Relaxed structures: PtAgBi2

In PtAgBi2, one Bi atom in 18 was replaced by Mg, Si or Sb. All runs used one cell of 36 atoms, in which the atoms and the lattice relaxed.

PtAgBi2 (P-3m1), relaxed in r2SCAN+SOC:
{"group": "P-3m1", "cell": {"a": 4.452, "c": 5.731}, "sites": [["Ag", "1b", 0, 0, 0.5], ["Bi", "2d", "1/3", "2/3", 0.785], ["Pt", "1a", 0, 0, 0]]}

PtAgBi2 (P-3m1), relaxed in HSE06:
{"group": "P-3m1", "cell": {"a": 4.435, "c": 5.763}, "sites": [["Ag", "1b", 0, 0, 0.5], ["Bi", "2d", "1/3", "2/3", 0.7891], ["Pt", "1a", 0, 0, 0]]}

PtAgBi2 (P-3m1), relaxed in HSE12s:
{"group": "P-3m1", "cell": {"a": 4.427, "c": 5.787}, "sites": [["Ag", "1b", 0, 0, 0.5], ["Bi", "2d", "1/3", "2/3", 0.7911], ["Pt", "1a", 0, 0, 0]]}

Mg substituting for Bi in PtAgBi2 (P-3m1), 1 in 18, relaxed in r2SCAN:
{"group": "R3m", "cell": {"a": 13.312, "c": 17.113}, "sites": [["Ag", "9b", 0.1026, 0.2053, 0.0529], ["Ag", "9b", 0.109, 0.5545, 0.056], ["Ag", "9b", 0.1109, 0.5554, 0.39], ["Bi", "3a", 0, 0, 0.2972], ["Bi", "3a", 0, 0, 0.6256], ["Bi", "9b", 0.2197, 0.1098, 0.1496], ["Bi", "9b", 0.2198, 0.1099, 0.8204], ["Bi", "9b", 0.2204, 0.4408, 0.1498], ["Bi", "18c", 0.002, 0.3345, 0.6284], ["Mg", "3a", 0, 0, 0.9455], ["Pt", "9b", 0.1104, 0.2208, 0.2228], ["Pt", "9b", 0.1106, 0.2213, 0.5553], ["Pt", "9b", 0.1108, 0.2215, 0.8904]]}

Mg substituting for Bi in PtAgBi2 (P-3m1), 1 in 18, relaxed in PBEsol:
{"group": "R3m", "cell": {"a": 13.244, "c": 16.815}, "sites": [["Ag", "9b", 0.1042, 0.2084, 0.0536], ["Ag", "9b", 0.1088, 0.5544, 0.0558], ["Ag", "9b", 0.1109, 0.2218, 0.723], ["Bi", "3a", 0, 0, 0.2985], ["Bi", "3a", 0, 0, 0.6269], ["Bi", "9b", 0.2198, 0.1099, 0.8189], ["Bi", "9b", 0.2204, 0.4409, 0.1481], ["Bi", "9b", 0.2207, 0.1104, 0.1482], ["Bi", "18c", 0.0019, 0.3344, 0.6297], ["Mg", "3a", 0, 0, 0.9502], ["Pt", "9b", 0.1104, 0.2208, 0.2226], ["Pt", "9b", 0.1107, 0.2213, 0.5551], ["Pt", "9b", 0.1108, 0.2216, 0.8901]]}

Mg substituting for Bi in PtAgBi2 (P-3m1), 1 in 18, relaxed in r2SCAN+SOC:
{"group": "R3m", "cell": {"a": 13.327, "c": 17.12}, "sites": [["Ag", "9b", 0.1011, 0.2023, 0.0521], ["Ag", "9b", 0.1094, 0.5547, 0.0563], ["Ag", "9b", 0.1107, 0.5554, 0.3901], ["Bi", "3a", 0, 0, 0.2963], ["Bi", "3a", 0, 0, 0.6257], ["Bi", "9b", 0.2191, 0.1095, 0.1498], ["Bi", "9b", 0.2197, 0.1098, 0.8206], ["Bi", "9b", 0.2205, 0.441, 0.1501], ["Bi", "18c", 0.0015, 0.3346, 0.6285], ["Mg", "3a", 0, 0, 0.9442], ["Pt", "9b", 0.1106, 0.2211, 0.2228], ["Pt", "9b", 0.1107, 0.2214, 0.8903], ["Pt", "9b", 0.1109, 0.2217, 0.5555]]}

Mg substituting for Bi in PtAgBi2 (P-3m1), 1 in 18, relaxed in HSE06:
{"group": "R3m", "cell": {"a": 13.271, "c": 17.2}, "sites": [["Ag", "9b", 0.1034, 0.2068, 0.0531], ["Ag", "9b", 0.1082, 0.5541, 0.056], ["Ag", "9b", 0.111, 0.2219, 0.7233], ["Bi", "3a", 0, 0, 0.2959], ["Bi", "3a", 0, 0, 0.6239], ["Bi", "9b", 0.2194, 0.1097, 0.1509], ["Bi", "9b", 0.2202, 0.1101, 0.8216], ["Bi", "9b", 0.2205, 0.4411, 0.151], ["Bi", "18c", 0.0023, 0.3346, 0.6271], ["Mg", "3a", 0, 0, 0.9447], ["Pt", "9b", 0.1104, 0.2209, 0.223], ["Pt", "9b", 0.1108, 0.2215, 0.5552], ["Pt", "9b", 0.1111, 0.2222, 0.8901]]}

Si substituting for Bi in PtAgBi2 (P-3m1), 1 in 18, relaxed in r2SCAN:
{"group": "R3m", "cell": {"a": 13.225, "c": 17.19}, "sites": [["Ag", "9b", 0.0773, 0.1546, 0.0518], ["Ag", "9b", 0.1083, 0.2166, 0.3886], ["Ag", "9b", 0.1109, 0.2218, 0.7232], ["Bi", "3a", 0, 0, 0.2931], ["Bi", "3a", 0, 0, 0.6248], ["Bi", "9b", 0.2182, 0.4364, 0.8235], ["Bi", "9b", 0.2194, 0.4388, 0.1497], ["Bi", "9b", 0.2205, 0.441, 0.4801], ["Bi", "18c", 0.0012, 0.3286, 0.9645], ["Pt", "9b", 0.1012, 0.2024, 0.8928], ["Pt", "9b", 0.1098, 0.5549, 0.8887], ["Pt", "9b", 0.1109, 0.5555, 0.2225], ["Si", "3a", 0, 0, 0.9326]]}

Si substituting for Bi in PtAgBi2 (P-3m1), 1 in 18, relaxed in PBEsol:
{"group": "R3m", "cell": {"a": 13.166, "c": 16.838}, "sites": [["Ag", "9b", 0.0779, 0.1558, 0.0532], ["Ag", "9b", 0.1081, 0.2162, 0.3881], ["Ag", "9b", 0.1103, 0.2205, 0.7231], ["Bi", "3a", 0, 0, 0.2929], ["Bi", "3a", 0, 0, 0.6252], ["Bi", "9b", 0.2173, 0.4346, 0.8226], ["Bi", "9b", 0.2192, 0.4385, 0.1475], ["Bi", "9b", 0.2202, 0.4405, 0.4784], ["Bi", "18c", 0.0016, 0.3282, 0.9666], ["Pt", "9b", 0.1011, 0.2022, 0.8928], ["Pt", "9b", 0.1092, 0.5546, 0.888], ["Pt", "9b", 0.1107, 0.5553, 0.2223], ["Si", "3a", 0, 0, 0.9346]]}

Si substituting for Bi in PtAgBi2 (P-3m1), 1 in 18, relaxed in r2SCAN+SOC:
{"group": "R3m", "cell": {"a": 13.234, "c": 17.223}, "sites": [["Ag", "9b", 0.0766, 0.1532, 0.0521], ["Ag", "9b", 0.1083, 0.2165, 0.3885], ["Ag", "9b", 0.1105, 0.2211, 0.7231], ["Bi", "3a", 0, 0, 0.2929], ["Bi", "3a", 0, 0, 0.6241], ["Bi", "9b", 0.2177, 0.4354, 0.8235], ["Bi", "9b", 0.2191, 0.4382, 0.1497], ["Bi", "9b", 0.2206, 0.4412, 0.4804], ["Bi", "18c", 0.0005, 0.3284, 0.9643], ["Pt", "9b", 0.1009, 0.2018, 0.893], ["Pt", "9b", 0.1105, 0.5552, 0.8892], ["Pt", "9b", 0.1107, 0.5553, 0.2221], ["Si", "3a", 0, 0, 0.9323]]}

Si substituting for Bi in PtAgBi2 (P-3m1), 1 in 18, relaxed in HSE06:
{"group": "R3m", "cell": {"a": 13.181, "c": 17.261}, "sites": [["Ag", "9b", 0.0787, 0.1574, 0.0515], ["Ag", "9b", 0.108, 0.216, 0.3889], ["Ag", "9b", 0.1106, 0.2211, 0.7233], ["Bi", "3a", 0, 0, 0.2918], ["Bi", "3a", 0, 0, 0.6238], ["Bi", "9b", 0.2184, 0.4368, 0.8242], ["Bi", "9b", 0.2193, 0.4387, 0.1505], ["Bi", "9b", 0.2203, 0.4406, 0.4817], ["Bi", "18c", 0.0012, 0.3288, 0.9635], ["Pt", "9b", 0.1018, 0.2036, 0.8923], ["Pt", "9b", 0.1097, 0.5548, 0.8892], ["Pt", "9b", 0.1111, 0.2221, 0.556], ["Si", "3a", 0, 0, 0.9309]]}

Sb substituting for Bi in PtAgBi2 (P-3m1), 1 in 18, relaxed in r2SCAN:
{"group": "R3m", "cell": {"a": 13.323, "c": 17.179}, "sites": [["Ag", "9b", 0.1051, 0.2101, 0.0556], ["Ag", "9b", 0.1101, 0.2202, 0.3885], ["Ag", "9b", 0.1104, 0.2208, 0.7224], ["Bi", "3a", 0, 0, 0.2927], ["Bi", "3a", 0, 0, 0.6256], ["Bi", "9b", 0.2201, 0.4403, 0.8196], ["Bi", "9b", 0.2212, 0.4423, 0.1495], ["Bi", "9b", 0.2217, 0.4435, 0.4826], ["Bi", "18c", 0.0007, 0.334, 0.6281], ["Pt", "9b", 0.1079, 0.2159, 0.8909], ["Pt", "9b", 0.1104, 0.5552, 0.8886], ["Pt", "9b", 0.1109, 0.5555, 0.2217], ["Sb", "3a", 0, 0, 0.955]]}

Sb substituting for Bi in PtAgBi2 (P-3m1), 1 in 18, relaxed in PBEsol:
{"group": "R3m", "cell": {"a": 13.254, "c": 16.869}, "sites": [["Ag", "9b", 0.1052, 0.2104, 0.0557], ["Ag", "9b", 0.11, 0.2199, 0.3885], ["Ag", "9b", 0.1103, 0.2205, 0.7225], ["Bi", "3a", 0, 0, 0.2939], ["Bi", "3a", 0, 0, 0.6268], ["Bi", "9b", 0.2201, 0.4402, 0.8179], ["Bi", "9b", 0.2211, 0.4423, 0.148], ["Bi", "9b", 0.2215, 0.4431, 0.4809], ["Bi", "18c", 0, 0.3325, 0.9632], ["Pt", "9b", 0.1078, 0.2156, 0.8907], ["Pt", "9b", 0.1104, 0.5552, 0.8886], ["Pt", "9b", 0.1107, 0.5554, 0.2219], ["Sb", "3a", 0, 0, 0.9567]]}

Sb substituting for Bi in PtAgBi2 (P-3m1), 1 in 18, relaxed in r2SCAN+SOC:
{"group": "R3m", "cell": {"a": 13.323, "c": 17.197}, "sites": [["Ag", "9b", 0.1038, 0.2077, 0.0558], ["Ag", "9b", 0.1098, 0.2197, 0.3884], ["Ag", "9b", 0.1102, 0.2203, 0.7224], ["Bi", "3a", 0, 0, 0.2926], ["Bi", "3a", 0, 0, 0.625], ["Bi", "9b", 0.2198, 0.4396, 0.8196], ["Bi", "9b", 0.2209, 0.4418, 0.1492], ["Bi", "9b", 0.2216, 0.4432, 0.4824], ["Bi", "18c", 0.0011, 0.334, 0.6284], ["Pt", "9b", 0.1075, 0.215, 0.8911], ["Pt", "9b", 0.1106, 0.5553, 0.8888], ["Pt", "9b", 0.111, 0.5555, 0.2215], ["Sb", "3a", 0, 0, 0.9545]]}

Sb substituting for Bi in PtAgBi2 (P-3m1), 1 in 18, relaxed in HSE06:
{"group": "R3m", "cell": {"a": 13.277, "c": 17.283}, "sites": [["Ag", "9b", 0.1043, 0.2086, 0.0555], ["Ag", "9b", 0.1099, 0.2198, 0.3886], ["Ag", "9b", 0.1103, 0.2207, 0.7224], ["Bi", "3a", 0, 0, 0.2914], ["Bi", "3a", 0, 0, 0.6245], ["Bi", "9b", 0.22, 0.4401, 0.8209], ["Bi", "9b", 0.221, 0.4421, 0.1508], ["Bi", "9b", 0.2217, 0.4433, 0.484], ["Bi", "18c", 0.0006, 0.3339, 0.6269], ["Pt", "9b", 0.1082, 0.2163, 0.8908], ["Pt", "9b", 0.1104, 0.5552, 0.8887], ["Pt", "9b", 0.1111, 0.2221, 0.5551], ["Sb", "3a", 0, 0, 0.9529]]}

Sb substituting for Bi in PtAgBi2 (P-3m1), 1 in 18, relaxed in HSE12s:
{"group": "R3m", "cell": {"a": 13.252, "c": 17.357}, "sites": [["Ag", "9b", 0.1043, 0.2085, 0.0554], ["Ag", "9b", 0.1099, 0.2198, 0.3886], ["Ag", "9b", 0.1103, 0.2207, 0.7223], ["Bi", "3a", 0, 0, 0.2909], ["Bi", "3a", 0, 0, 0.6239], ["Bi", "9b", 0.2201, 0.4402, 0.8215], ["Bi", "9b", 0.2211, 0.4421, 0.1515], ["Bi", "9b", 0.2216, 0.4432, 0.4848], ["Bi", "18c", 0.0006, 0.3339, 0.6262], ["Pt", "9b", 0.1082, 0.2165, 0.8907], ["Pt", "9b", 0.1105, 0.5553, 0.8888], ["Pt", "9b", 0.111, 0.222, 0.5551], ["Sb", "3a", 0, 0, 0.9522]]}
